Relaxed structures from a DFT study of Li on Zn's site next to Si on Ga's site in InGaZnO4 (P2/m)

They can include metastable forms and reference structures, such as a clean host or a free molecule. Learned potentials proposed many of the starting structures, and made any amorphous part.

A periodic cell (Ga23In24LiO96SiZn23, charge +1, net moment 1 μB), relaxed in HSE06:
168
Lattice="-9.4983 3.2922 -8.6329 -2.0037 -9.8765 8.6329 -7.7547 6.5843 8.6329" pbc="T T T"
O -11.41 4.902 -5.465
O -8.616 3.272 -5.329
In -7.627 1.642 -4.302
In -10.497 -0.023 -4.229
In -10.48 3.304 -4.23
O -6.649 0.005 -3.283
O -12.414 3.325 -3.291
O -9.557 -1.667 -3.152
O -9.546 1.652 -3.146
Zn -12.444 -0.008 -1.296
Zn -6.712 0.005 -1.304
Zn -12.475 3.327 -1.294
Zn -6.689 3.303 -1.331
Zn -12.469 6.554 -1.335
Ga -15.292 8.143 -1.254
Ga -9.566 -1.662 -1.207
Ga -9.566 1.656 -1.203
Ga -3.799 1.658 -1.239
Ga -9.553 4.95 -1.229
O -13.696 4.933 -1.132
O -10.469 -3.321 -1.026
O -10.467 -0.004 -1.034
O -4.718 0.004 -1.018
O -10.488 3.313 -1.045
O -7.716 -1.651 -0.909
O -13.452 1.656 -0.94
O -7.711 1.66 -0.903
O -3.663 -1.652 0.844
O -9.555 -4.975 0.932
O -9.557 -1.651 0.929
O -9.555 1.657 0.923
O -3.785 1.65 0.932
O -9.543 4.942 0.922
O -15.317 8.159 0.872
O -12.547 -3.3 1.044
O -6.787 -3.307 1.04
O -1.062 -0.07 0.974
O -12.556 0.019 1.047
O -12.576 3.349 0.986
O -12.566 6.519 0.987
O -6.783 -0.01 1.055
O -6.789 3.304 1.05
Ga -7.703 -4.963 1.235
Ga -7.707 -1.66 1.229
Ga -13.457 -1.646 1.235
Ga -13.467 1.672 1.233
Ga -7.698 1.652 1.223
O -15.273 4.941 1.163
Zn -10.558 -6.635 1.311
Zn -10.566 -3.312 1.319
Zn -4.8 -3.287 1.316
Zn -10.568 0.004 1.341
Zn -4.789 -0.011 1.291
Zn -10.575 3.307 1.331
Ga -13.48 4.94 1.416
Zn -16.324 6.542 1.374
Ga -1.908 -1.662 1.47
O -7.699 -4.945 3.181
O -7.713 -1.667 3.177
O -13.451 -1.65 3.184
O -7.693 1.641 3.173
O -13.467 1.667 3.174
O -7.701 4.974 3.163
O -13.462 8.2 3.172
O -10.599 -3.291 3.309
O -4.846 -3.247 3.307
O -1.952 -1.639 3.312
O -10.591 0.012 3.327
O -4.834 -0.02 3.289
O -10.627 3.288 3.311
O -4.86 3.279 3.304
O -13.408 4.935 3.301
O -10.616 6.58 3.31
O -16.359 3.276 3.372
O -16.379 6.589 3.368
In -6.769 -0.022 4.225
In -3.836 1.641 4.237
In -6.754 -6.588 4.296
In -9.624 -4.942 4.296
In -3.87 -4.933 4.269
In -12.494 -3.289 4.308
In -6.754 -3.297 4.316
In -15.379 -1.653 4.309
In -9.631 -1.645 4.336
In -12.503 0.001 4.301
In -6.783 3.32 4.259
In -9.619 4.927 4.304
In -3.896 -1.64 4.404
In -15.382 1.637 4.353
In -9.618 1.662 4.352
In -12.496 3.273 4.372
In -15.384 4.935 4.354
In -12.493 6.598 4.365
O -8.649 -6.586 5.312
O -2.912 -6.578 5.309
O -14.401 -3.316 5.301
O -8.65 -3.299 5.315
O -2.921 -3.311 5.345
O -14.396 -0.013 5.319
O -8.617 0 5.328
O -8.633 3.303 5.303
O -5.799 -4.931 5.426
O -11.558 -1.644 5.442
O -5.805 1.631 5.415
O -14.404 3.28 5.353
O -5.801 -8.221 5.451
O -11.539 -4.925 5.451
O -5.832 -1.605 5.456
O -17.323 1.625 5.458
O -11.557 1.634 5.457
O -11.538 4.941 5.473
Si -5.782 1.654 7.089
Li -8.63 3.165 7.247
Zn -2.946 -6.58 7.298
Zn -8.689 -3.272 7.305
Zn -14.44 -0.018 7.31
Zn -8.689 0.069 7.314
Zn -14.467 3.272 7.336
Zn -8.649 6.614 7.288
Ga -5.805 -4.913 7.373
Ga -11.553 -1.642 7.391
Ga -5.792 -1.589 7.398
Ga -17.314 1.61 7.399
Ga -11.537 1.642 7.406
Ga -11.614 4.924 7.393
O -9.693 4.878 7.421
O -6.569 0.24 7.497
O -6.537 3.056 7.488
O -6.709 -6.569 7.593
O -12.488 -3.29 7.586
O -6.701 -3.251 7.57
O -18.203 -0.063 7.59
O -12.467 0.001 7.608
O -12.485 3.281 7.612
O -3.955 -8.242 7.708
O -9.709 -4.926 7.706
O -3.967 -4.944 7.718
O -15.456 -1.669 7.694
O -9.698 -1.613 7.686
O -15.473 1.619 7.715
O -9.719 1.662 7.738
O -5.823 -1.582 9.492
O -5.804 -4.912 9.561
O -11.534 -1.655 9.553
O -8.746 0.014 9.641
O -11.548 1.652 9.592
O -8.779 3.362 9.644
O -8.782 -3.272 9.653
O -14.558 -0.035 9.677
Ga -9.683 1.68 9.804
Ga -3.941 -8.247 9.853
Zn -6.813 -6.567 9.936
Ga -9.697 -4.918 9.85
Zn -6.811 -3.262 9.947
Ga -15.468 -1.685 9.854
Ga -9.687 -1.625 9.859
Zn -12.566 -0.007 9.935
Zn -12.572 -3.294 9.952
Zn -6.805 0.043 10.036
O -9.698 -1.633 11.809
O -9.68 1.67 11.799
O -6.848 -3.288 11.94
O -12.613 -0.002 11.93
In -8.752 -3.287 12.941
In -11.629 -1.644 12.925
In -8.767 0.001 12.956
O -10.658 -3.285 13.943
O -7.814 -4.965 14.069

A periodic cell (Ga23In24LiO96SiZn23), relaxed in HSE06:
168
Lattice="-9.4983 3.2922 -8.6329 -2.0037 -9.8765 8.6329 -7.7547 6.5843 8.6329" pbc="T T T"
O -11.425 4.946 -5.458
O -8.579 3.273 -5.329
In -10.509 -0.003 -4.352
In -7.622 1.638 -4.289
In -10.491 3.28 -4.342
O -6.645 0.006 -3.266
O -12.402 3.305 -3.334
O -9.57 -1.644 -3.17
O -9.564 1.649 -3.185
Zn -12.438 0.001 -1.346
Zn -6.691 0 -1.284
Zn -12.466 3.313 -1.34
Zn -6.688 3.299 -1.323
Ga -9.557 4.939 -1.253
Zn -12.47 6.551 -1.324
Ga -9.568 -1.653 -1.231
Ga -9.572 1.655 -1.245
Ga -3.794 1.653 -1.227
O -13.681 4.919 -1.154
Ga -15.29 8.15 -1.247
O -10.463 -3.315 -1.035
O -10.471 0.002 -1.028
O -4.702 0.004 -1.021
O -10.491 3.306 -1.049
O -7.721 -1.652 -0.915
O -13.442 1.655 -0.936
O -7.723 1.658 -0.919
O -9.551 -4.966 0.928
O -3.795 -1.658 0.949
O -9.559 -1.647 0.932
O -9.559 1.663 0.928
O -3.784 1.66 0.942
O -9.546 4.939 0.92
O -15.308 8.16 0.878
O -12.543 -3.279 1.036
O -6.8 -3.31 1.034
O -6.8 -0.003 1.044
O -12.566 3.348 0.994
O -6.795 3.302 1.046
O -12.561 6.514 0.989
O -12.555 0.026 1.062
O -1.022 0.004 1.058
O -15.251 4.924 1.14
Ga -7.705 -4.964 1.24
Ga -7.712 -1.659 1.227
Ga -1.922 -1.669 1.176
Ga -13.452 -1.632 1.237
Ga -13.461 1.677 1.233
Ga -7.712 1.653 1.226
Zn -10.555 -6.63 1.309
Zn -10.564 -3.306 1.32
Zn -4.813 -3.301 1.326
Zn -10.567 0.01 1.331
Zn -4.803 -0.001 1.296
Zn -10.574 3.306 1.343
Ga -13.467 4.932 1.435
Zn -16.306 6.526 1.362
O -7.7 -4.946 3.187
O -7.711 -1.668 3.177
O -13.453 -1.647 3.187
O -1.95 -1.642 3.173
O -7.695 1.639 3.176
O -13.467 1.674 3.18
O -7.705 4.972 3.171
O -13.453 8.191 3.182
O -10.599 -3.292 3.311
O -4.869 -3.284 3.318
O -10.587 0.013 3.325
O -4.858 0.013 3.295
O -10.626 3.291 3.326
O -4.867 3.288 3.306
O -13.408 4.934 3.315
O -10.614 6.574 3.326
O -16.357 3.279 3.375
O -16.339 6.58 3.361
In -6.77 -0.023 4.24
In -3.84 1.648 4.247
In -6.753 -6.593 4.298
In -9.626 -4.945 4.307
In -3.871 -4.942 4.286
In -12.496 -3.291 4.32
In -6.753 -3.298 4.332
In -15.381 -1.65 4.312
In -9.631 -1.645 4.33
In -3.867 -1.641 4.29
In -12.502 0.004 4.294
In -6.788 3.32 4.27
In -15.381 1.64 4.354
In -9.616 1.663 4.359
In -12.491 3.279 4.4
In -15.385 4.936 4.376
In -9.624 4.924 4.357
In -12.486 6.589 4.396
O -8.641 -6.588 5.322
O -2.915 -6.584 5.324
O -14.408 -3.307 5.311
O -8.653 -3.298 5.32
O -2.905 -3.292 5.302
O -14.395 -0.011 5.318
O -8.619 -0.007 5.333
O -8.629 3.292 5.317
O -11.55 -4.947 5.432
O -5.803 -4.94 5.437
O -11.558 -1.645 5.441
O -5.811 -1.608 5.443
O -5.81 1.639 5.421
O -14.407 3.278 5.364
O -5.8 -8.215 5.458
O -17.318 1.626 5.46
O -11.557 1.622 5.458
O -11.532 4.938 5.489
Si -5.776 1.656 7.096
Zn -2.947 -6.587 7.313
Zn -8.691 -3.274 7.311
Zn -14.44 -0.017 7.31
Zn -8.689 0.075 7.32
Li -8.725 3.262 7.28
Zn -8.697 6.535 7.314
Ga -5.803 -4.914 7.38
Ga -11.553 -1.648 7.391
Ga -5.779 -1.589 7.379
Ga -17.318 1.606 7.405
Ga -11.541 1.642 7.414
Zn -14.446 3.276 7.352
Ga -11.52 4.926 7.433
O -6.563 0.236 7.491
O -6.515 3.062 7.502
O -6.709 -6.568 7.604
O -12.484 -3.298 7.573
O -6.699 -3.246 7.565
O -18.206 -0.064 7.588
O -12.469 -0.007 7.61
O -12.464 3.284 7.599
O -3.953 -8.242 7.712
O -9.716 -4.929 7.697
O -3.961 -4.927 7.706
O -15.45 -1.668 7.7
O -9.701 -1.616 7.685
O -15.47 1.617 7.713
O -9.724 1.66 7.739
O -9.696 4.918 7.751
O -5.817 -1.584 9.492
O -5.8 -4.907 9.559
O -11.535 -1.667 9.556
O -8.74 -0.006 9.635
O -11.551 1.637 9.594
O -8.783 -3.281 9.651
O -14.558 -0.036 9.688
O -8.745 3.282 9.73
Ga -9.682 1.659 9.811
Ga -3.935 -8.232 9.855
Zn -6.814 -6.565 9.939
Ga -9.706 -4.923 9.861
Zn -6.809 -3.257 9.949
Ga -15.465 -1.688 9.866
Ga -9.687 -1.633 9.867
Zn -12.565 -0.015 9.944
Zn -12.569 -3.304 9.972
Zn -6.799 0.04 10.04
O -9.697 -1.637 11.814
O -9.699 1.624 11.806
O -6.852 -3.285 11.941
O -12.611 -0.013 11.938
In -11.627 -1.651 12.943
In -8.756 -3.288 12.953
In -8.767 0.001 12.972
O -10.652 -3.283 13.956
O -7.81 -4.962 14.072

A periodic cell (Ga23In24LiO96SiZn23, charge +1, net moment 1 μB), relaxed in DD-r2SCAN (24.7% exact exchange):
168
Lattice="-9.4467 3.2725 -8.5453 -1.9887 -9.8174 8.5453 -7.7065 6.545 8.5453" pbc="T T T"
O -11.344 4.871 -5.414
O -8.571 3.254 -5.282
In -7.584 1.632 -4.264
In -10.437 -0.022 -4.187
In -10.421 3.285 -4.185
O -6.612 0.004 -3.254
O -12.345 3.309 -3.252
O -9.5 -1.658 -3.123
O -9.49 1.643 -3.114
Zn -12.37 -0.008 -1.277
Zn -6.672 0.004 -1.291
Zn -12.4 3.309 -1.272
Zn -6.648 3.283 -1.314
Zn -12.395 6.513 -1.313
Ga -9.511 -1.651 -1.195
Ga -9.51 1.645 -1.188
Ga -3.78 1.649 -1.226
Ga -9.498 4.921 -1.213
Ga -15.208 8.097 -1.238
O -13.62 4.904 -1.106
O -10.408 -3.3 -1.016
O -10.405 -0.004 -1.026
O -4.691 0.005 -1.011
O -10.425 3.293 -1.035
O -7.672 -1.64 -0.903
O -13.377 1.646 -0.937
O -7.666 1.649 -0.898
O -3.637 -1.64 0.828
O -9.497 -4.944 0.921
O -9.499 -1.64 0.918
O -9.496 1.646 0.912
O -3.761 1.64 0.923
O -9.485 4.913 0.911
O -15.226 8.112 0.862
O -12.474 -3.28 1.028
O -6.746 -3.286 1.024
O -1.058 -0.07 0.953
O -12.482 0.019 1.03
O -6.742 -0.01 1.042
O -12.501 3.328 0.967
O -6.749 3.284 1.035
O -12.492 6.482 0.966
Ga -7.655 -4.931 1.214
Ga -13.377 -1.636 1.215
Ga -7.66 -1.65 1.209
Ga -7.651 1.642 1.204
Ga -13.386 1.661 1.212
O -15.185 4.911 1.155
Zn -10.499 -6.595 1.287
Zn -10.505 -3.291 1.296
Zn -4.772 -3.263 1.292
Zn -10.507 0.004 1.318
Zn -4.761 -0.013 1.268
Zn -10.514 3.287 1.307
Zn -16.233 6.502 1.341
Ga -13.4 4.911 1.382
Ga -1.895 -1.652 1.45
O -7.651 -4.914 3.143
O -7.667 -1.658 3.139
O -13.372 -1.641 3.147
O -7.648 1.632 3.137
O -13.387 1.657 3.136
O -7.654 4.945 3.125
O -13.382 8.151 3.132
O -4.803 -0.022 3.25
O -10.536 -3.27 3.27
O -4.816 -3.223 3.268
O -1.94 -1.628 3.278
O -10.526 0.014 3.289
O -16.263 3.254 3.329
O -10.563 3.267 3.272
O -4.831 3.26 3.264
O -13.325 4.906 3.255
O -10.553 6.542 3.268
O -16.285 6.552 3.323
In -6.713 -6.548 4.249
In -9.567 -4.912 4.248
In -3.846 -4.902 4.22
In -6.727 -0.022 4.177
In -3.813 1.632 4.188
In -6.742 3.3 4.214
In -12.42 -3.269 4.262
In -6.713 -3.277 4.269
In -15.288 -1.643 4.266
In -9.573 -1.634 4.291
In -12.429 0.002 4.254
In -15.291 1.628 4.307
In -9.56 1.653 4.312
In -12.422 3.255 4.323
In -15.291 4.906 4.295
In -9.562 4.898 4.254
In -12.419 6.558 4.316
In -3.871 -1.629 4.364
O -8.596 -6.547 5.257
O -2.893 -6.537 5.254
O -14.317 -3.298 5.25
O -8.598 -3.28 5.263
O -2.902 -3.293 5.293
O -14.309 -0.012 5.266
O -8.562 -0.001 5.276
O -14.318 3.264 5.296
O -8.58 3.286 5.253
O -5.765 -8.171 5.394
O -11.469 -4.893 5.397
O -5.763 -4.902 5.37
O -11.49 -1.634 5.387
O -5.799 -1.594 5.401
O -17.221 1.616 5.403
O -11.49 1.625 5.401
O -5.768 1.621 5.361
O -11.467 4.912 5.416
Si -5.749 1.643 7.026
Zn -2.924 -6.539 7.227
Zn -8.634 -3.254 7.236
Zn -14.352 -0.017 7.242
Zn -8.629 0.066 7.247
Li -8.573 3.148 7.184
Zn -8.592 6.582 7.22
Ga -5.77 -4.884 7.301
Ga -11.484 -1.632 7.319
Ga -5.759 -1.581 7.326
Ga -17.212 1.602 7.327
Ga -11.469 1.634 7.333
Zn -14.379 3.255 7.263
Ga -11.547 4.895 7.318
O -9.632 4.851 7.341
O -6.53 0.235 7.43
O -6.498 3.039 7.423
O -6.667 -6.53 7.516
O -12.411 -3.27 7.51
O -6.659 -3.232 7.494
O -18.093 -0.059 7.514
O -12.391 0.002 7.533
O -12.41 3.263 7.534
O -3.932 -8.189 7.626
O -9.65 -4.898 7.624
O -3.942 -4.914 7.637
O -15.366 -1.659 7.611
O -9.64 -1.604 7.603
O -15.381 1.612 7.632
O -9.66 1.651 7.652
O -5.783 -1.574 9.395
O -5.765 -4.883 9.462
O -8.727 -3.252 9.549
O -11.461 -1.644 9.454
O -8.693 0.015 9.535
O -11.474 1.646 9.493
O -8.727 3.345 9.536
O -14.47 -0.033 9.571
Ga -3.912 -8.198 9.746
Ga -9.635 -4.889 9.742
Ga -15.373 -1.674 9.744
Ga -9.621 1.673 9.698
Zn -6.771 -6.527 9.824
Zn -12.497 -3.273 9.838
Zn -6.768 -3.242 9.838
Ga -9.625 -1.614 9.751
Zn -12.49 -0.004 9.821
Zn -6.764 0.041 9.92
O -9.636 -1.623 11.683
O -9.617 1.662 11.672
O -6.803 -3.269 11.815
O -12.536 -0.001 11.8
In -8.697 -3.267 12.807
In -11.556 -1.633 12.789
In -8.71 0.002 12.822
O -10.592 -3.265 13.802
O -7.764 -4.936 13.928

A periodic cell (Ga23In24LiO96SiZn23), relaxed in DD-r2SCAN (24.7% exact exchange):
168
Lattice="-9.4467 3.2725 -8.5453 -1.9887 -9.8174 8.5453 -7.7065 6.545 8.5453" pbc="T T T"
O -11.358 4.917 -5.406
O -8.531 3.254 -5.28
In -10.447 -0.003 -4.312
In -10.432 3.262 -4.298
In -7.578 1.628 -4.249
O -12.332 3.287 -3.296
O -6.607 0.006 -3.236
O -9.509 1.639 -3.153
O -9.515 -1.633 -3.141
Zn -12.364 0.002 -1.327
Zn -6.649 0 -1.269
Zn -12.391 3.296 -1.318
Zn -6.646 3.278 -1.305
Zn -12.395 6.51 -1.303
Ga -9.513 -1.643 -1.217
Ga -9.517 1.644 -1.229
Ga -3.772 1.644 -1.214
Ga -9.502 4.909 -1.236
Ga -15.206 8.104 -1.231
O -13.604 4.89 -1.131
O -10.401 -3.293 -1.026
O -10.41 0.002 -1.017
O -4.673 0.004 -1.012
O -10.428 3.286 -1.038
O -7.677 -1.641 -0.911
O -13.366 1.645 -0.931
O -7.678 1.647 -0.915
O -9.493 -4.935 0.918
O -9.501 -1.637 0.921
O -3.769 -1.647 0.938
O -9.5 1.653 0.915
O -3.759 1.651 0.932
O -9.487 4.909 0.908
O -15.217 8.113 0.868
O -12.469 -3.259 1.019
O -6.759 -3.289 1.018
O -12.481 0.026 1.045
O -6.76 -0.003 1.03
O -1.015 0.005 1.042
O -12.491 3.327 0.974
O -6.754 3.282 1.03
O -12.486 6.476 0.968
O -15.161 4.894 1.128
Ga -7.657 -4.933 1.219
Ga -1.907 -1.658 1.16
Ga -13.371 -1.623 1.216
Ga -7.664 -1.649 1.207
Ga -7.664 1.643 1.206
Ga -13.38 1.667 1.211
Zn -10.494 -6.59 1.286
Zn -10.503 -3.286 1.297
Zn -4.786 -3.28 1.301
Zn -10.505 0.01 1.307
Zn -4.775 -0.001 1.273
Zn -10.512 3.285 1.319
Zn -16.213 6.487 1.331
Ga -13.385 4.902 1.403
O -7.652 -4.916 3.149
O -7.664 -1.659 3.14
O -1.937 -1.63 3.136
O -7.65 1.631 3.139
O -13.386 1.666 3.141
O -7.658 4.943 3.133
O -13.371 8.142 3.142
O -13.373 -1.638 3.15
O -10.536 -3.271 3.272
O -4.839 -3.263 3.278
O -10.522 0.014 3.286
O -4.827 0.013 3.256
O -16.261 3.258 3.333
O -10.56 3.271 3.286
O -4.836 3.269 3.267
O -13.325 4.905 3.271
O -16.241 6.542 3.317
O -10.55 6.535 3.284
In -3.847 -4.912 4.238
In -3.842 -1.631 4.245
In -12.427 0.005 4.246
In -6.727 -0.022 4.192
In -3.817 1.639 4.201
In -6.746 3.3 4.223
In -6.711 -6.553 4.251
In -9.567 -4.915 4.261
In -12.421 -3.271 4.276
In -6.712 -3.277 4.286
In -15.29 -1.64 4.268
In -9.572 -1.635 4.284
In -15.289 1.631 4.308
In -9.558 1.653 4.317
In -15.292 4.907 4.321
In -9.565 4.895 4.312
In -12.411 6.55 4.347
In -12.416 3.26 4.351
O -2.885 -3.273 5.249
O -8.587 -6.549 5.268
O -2.895 -6.543 5.27
O -14.323 -3.288 5.261
O -8.6 -3.278 5.268
O -14.308 -0.01 5.265
O -8.564 -0.008 5.28
O -14.321 3.26 5.307
O -8.574 3.274 5.265
O -5.763 -8.165 5.401
O -11.481 -4.917 5.378
O -5.766 -4.911 5.382
O -11.489 -1.633 5.386
O -5.775 -1.597 5.388
O -17.215 1.617 5.405
O -11.489 1.612 5.402
O -5.773 1.63 5.367
O -11.464 4.91 5.431
Si -5.743 1.646 7.033
Zn -2.924 -6.547 7.243
Zn -8.635 -3.255 7.242
Zn -14.351 -0.017 7.241
Li -8.664 3.245 7.215
Zn -8.64 6.5 7.244
Ga -5.767 -4.885 7.308
Ga -11.484 -1.637 7.319
Ga -5.745 -1.58 7.308
Zn -8.628 0.072 7.252
Ga -17.215 1.598 7.332
Ga -11.471 1.633 7.341
Zn -14.357 3.258 7.28
O -6.524 0.232 7.422
O -6.478 3.046 7.435
Ga -11.45 4.897 7.358
O -6.665 -6.529 7.528
O -12.406 -3.278 7.497
O -6.656 -3.227 7.489
O -18.097 -0.061 7.512
O -12.392 -0.006 7.534
O -12.388 3.265 7.522
O -3.927 -8.191 7.629
O -9.656 -4.9 7.616
O -3.935 -4.897 7.625
O -15.36 -1.657 7.616
O -9.642 -1.607 7.603
O -15.378 1.609 7.629
O -9.664 1.648 7.653
O -9.637 4.892 7.666
O -5.777 -1.575 9.394
O -5.76 -4.877 9.46
O -8.727 -3.261 9.547
O -11.462 -1.656 9.457
O -8.685 -0.005 9.53
O -11.477 1.629 9.495
O -14.47 -0.035 9.582
O -8.691 3.264 9.626
Ga -3.906 -8.182 9.748
Ga -9.619 1.65 9.706
Zn -6.771 -6.525 9.828
Ga -9.643 -4.893 9.752
Zn -6.766 -3.237 9.838
Ga -15.369 -1.677 9.756
Ga -9.625 -1.623 9.757
Zn -12.489 -0.013 9.831
Zn -12.493 -3.283 9.859
Zn -6.758 0.04 9.924
O -9.634 -1.627 11.687
O -9.636 1.613 11.679
O -6.806 -3.265 11.814
O -12.533 -0.012 11.809
In -8.699 -3.268 12.819
In -11.554 -1.64 12.807
In -8.71 0.001 12.838
O -10.584 -3.261 13.813
O -7.76 -4.933 13.931

A periodic cell (Ga23In24LiO96SiZn23), relaxed in r2SCAN:
168
Lattice="-9.5138 3.2959 -8.5977 -2.0024 -9.8877 8.5977 -7.7605 6.5918 8.5977" pbc="T T T"
O -11.438 4.952 -5.442
O -8.591 3.276 -5.319
In -10.521 -0.003 -4.334
In -7.632 1.64 -4.273
In -10.506 3.285 -4.323
O -12.42 3.311 -3.309
O -9.583 -1.644 -3.155
O -6.653 0.006 -3.247
O -9.577 1.651 -3.167
Zn -12.452 0.003 -1.331
Zn -6.696 0 -1.273
Zn -12.482 3.323 -1.322
Zn -6.694 3.302 -1.31
Zn -12.485 6.554 -1.307
Ga -9.582 -1.655 -1.219
Ga -9.587 1.657 -1.231
Ga -3.799 1.656 -1.217
Ga -9.571 4.944 -1.238
Ga -15.314 8.159 -1.236
O -13.703 4.926 -1.135
O -10.48 -3.318 -1.026
O -10.49 0.002 -1.017
O -4.71 0.004 -1.012
O -10.509 3.31 -1.038
O -7.728 -1.653 -0.914
O -13.459 1.658 -0.934
O -7.73 1.659 -0.918
O -9.564 -4.972 0.921
O -3.796 -1.659 0.941
O -9.571 -1.65 0.924
O -9.571 1.665 0.917
O -3.787 1.663 0.935
O -9.558 4.944 0.91
O -15.329 8.167 0.871
O -12.551 -3.282 1.02
O -6.801 -3.314 1.019
O -12.564 0.026 1.047
O -6.802 -0.003 1.03
O -1.017 0.004 1.044
O -6.796 3.305 1.031
O -12.576 3.354 0.971
O -12.57 6.52 0.966
O -15.272 4.93 1.136
Ga -7.711 -4.969 1.223
Ga -7.717 -1.661 1.211
Ga -1.918 -1.67 1.166
Ga -13.465 -1.634 1.22
Ga -13.474 1.68 1.214
Ga -7.717 1.655 1.209
Zn -10.567 -6.639 1.291
Zn -10.576 -3.311 1.303
Zn -4.818 -3.304 1.306
Zn -10.579 0.01 1.312
Zn -4.807 -0.001 1.276
Zn -10.588 3.31 1.323
Zn -16.327 6.532 1.342
Ga -13.482 4.938 1.408
O -7.713 4.979 3.147
O -7.706 -4.95 3.165
O -13.468 -1.65 3.166
O -7.719 -1.672 3.156
O -1.95 -1.643 3.152
O -7.705 1.641 3.153
O -13.482 1.679 3.156
O -13.467 8.199 3.158
O -10.61 -3.295 3.286
O -4.872 -3.286 3.291
O -10.595 0.014 3.299
O -4.86 0.012 3.268
O -16.376 3.282 3.349
O -10.636 3.294 3.299
O -4.87 3.293 3.278
O -13.42 4.94 3.289
O -16.356 6.589 3.335
O -10.625 6.581 3.296
In -6.774 -0.022 4.217
In -3.844 1.651 4.226
In -6.794 3.323 4.246
In -6.758 -6.6 4.275
In -9.635 -4.951 4.287
In -3.874 -4.947 4.264
In -12.509 -3.294 4.303
In -6.759 -3.301 4.313
In -15.397 -1.652 4.294
In -9.639 -1.646 4.31
In -3.869 -1.642 4.272
In -12.515 0.005 4.271
In -15.396 1.642 4.334
In -9.624 1.665 4.343
In -9.631 4.929 4.336
In -12.503 3.284 4.378
In -15.399 4.942 4.35
In -12.498 6.597 4.374
O -8.647 -6.595 5.307
O -2.916 -6.59 5.309
O -14.425 -3.312 5.301
O -8.661 -3.302 5.307
O -2.906 -3.296 5.289
O -14.408 -0.011 5.304
O -8.623 -0.009 5.32
O -14.422 3.283 5.348
O -8.633 3.298 5.305
O -5.802 -8.223 5.437
O -11.561 -4.953 5.415
O -5.806 -4.947 5.418
O -11.569 -1.644 5.422
O -5.815 -1.607 5.423
O -17.336 1.628 5.441
O -11.569 1.623 5.438
O -5.813 1.642 5.398
O -11.543 4.945 5.467
Si -5.785 1.659 7.076
Zn -2.945 -6.594 7.29
Zn -8.696 -3.278 7.29
Zn -14.453 -0.017 7.289
Zn -8.69 0.072 7.3
Zn -14.457 3.281 7.329
Li -8.711 3.267 7.269
Zn -8.703 6.546 7.29
Ga -5.808 -4.919 7.357
Ga -11.567 -1.649 7.367
Ga -5.788 -1.589 7.355
Ga -17.338 1.608 7.381
Ga -11.551 1.644 7.39
Ga -11.529 4.932 7.406
O -12.5 -3.301 7.549
O -6.708 -3.249 7.539
O -6.573 0.239 7.47
O -6.532 3.065 7.481
O -6.717 -6.575 7.58
O -18.231 -0.063 7.564
O -12.486 -0.006 7.587
O -12.478 3.288 7.573
O -3.951 -8.25 7.678
O -9.721 -4.935 7.665
O -3.959 -4.932 7.674
O -15.466 -1.67 7.665
O -9.708 -1.618 7.653
O -15.483 1.62 7.679
O -9.728 1.663 7.699
O -9.699 4.924 7.712
O -5.823 -1.583 9.449
O -5.803 -4.911 9.514
O -11.545 -1.669 9.513
O -8.782 -3.284 9.599
O -14.566 -0.036 9.637
O -8.738 -0.004 9.58
O -11.558 1.641 9.55
O -8.743 3.288 9.676
Ga -3.931 -8.241 9.805
Ga -9.709 -4.928 9.807
Ga -15.477 -1.69 9.812
Ga -9.69 -1.634 9.812
Ga -9.684 1.663 9.763
Zn -6.817 -6.572 9.884
Zn -12.581 -3.307 9.916
Zn -6.812 -3.259 9.895
Zn -12.576 -0.013 9.887
Zn -6.804 0.043 9.985
O -9.703 1.626 11.747
O -9.701 -1.637 11.755
O -6.853 -3.288 11.879
O -12.62 -0.012 11.873
In -8.76 -3.291 12.896
In -11.635 -1.652 12.883
In -8.771 0.001 12.919
O -10.658 -3.284 13.904
O -7.815 -4.969 14.018
